Relaxed structures: Cu7In3 with Pb on 5 of 12 In sites

The cell and atoms relaxed within their starting symmetry. The learned potential PET-MAD chose the sites of any additives.

The crystal (Cu28In7Pb5), relaxed in r2SCAN:
40
Lattice="6.7996 -0.0202 -0.0349 0.008 9.1851 -0.0275 1.2108 2.8943 9.6851" pbc="T T T"
In 1.444 4.491 0.545
Cu 2.027 1.667 0.624
Cu 6.438 2.429 0.773
Pb 2.49 8.031 1.001
Cu 4.01 3.102 1.217
Cu 3.727 5.663 1.284
Cu 4.863 0.611 1.527
Pb 6.036 7.248 1.71
Cu 5.998 4.536 2.167
Cu 0.474 9.828 2.393
Cu 1.246 3.076 2.766
Cu 1.391 5.735 3.008
Cu 5.623 2.302 3.214
Pb 3.052 1.124 3.489
Cu 3.484 7.138 3.491
In 3.711 4.353 3.633
Cu 5.484 8.942 3.946
Cu 5.737 6.282 4.233
In 1.112 7.973 4.663
Cu 0.617 1.446 4.843
In 6.918 4.078 4.973
Cu 2.265 5.769 5.443
Cu 2.548 3.14 5.717
In 4.323 7.698 6.03
Pb 4.97 10.94 6.128
Cu 4.506 4.916 6.177
Cu 2.414 9.752 6.414
Cu 6.66 6.27 6.641
Cu 6.79 8.989 6.841
Cu 7.566 2.271 7.218
Cu 2.008 7.478 7.467
In 1.993 4.804 7.882
Cu 3.158 11.499 8.098
Cu 4.217 6.344 8.364
Cu 3.984 8.951 8.431
Pb 5.589 4.053 8.609
Cu 1.577 9.637 8.794
Cu 5.965 10.408 8.897
In 6.521 7.56 9.052
Cu 1.228 2.932 9.657
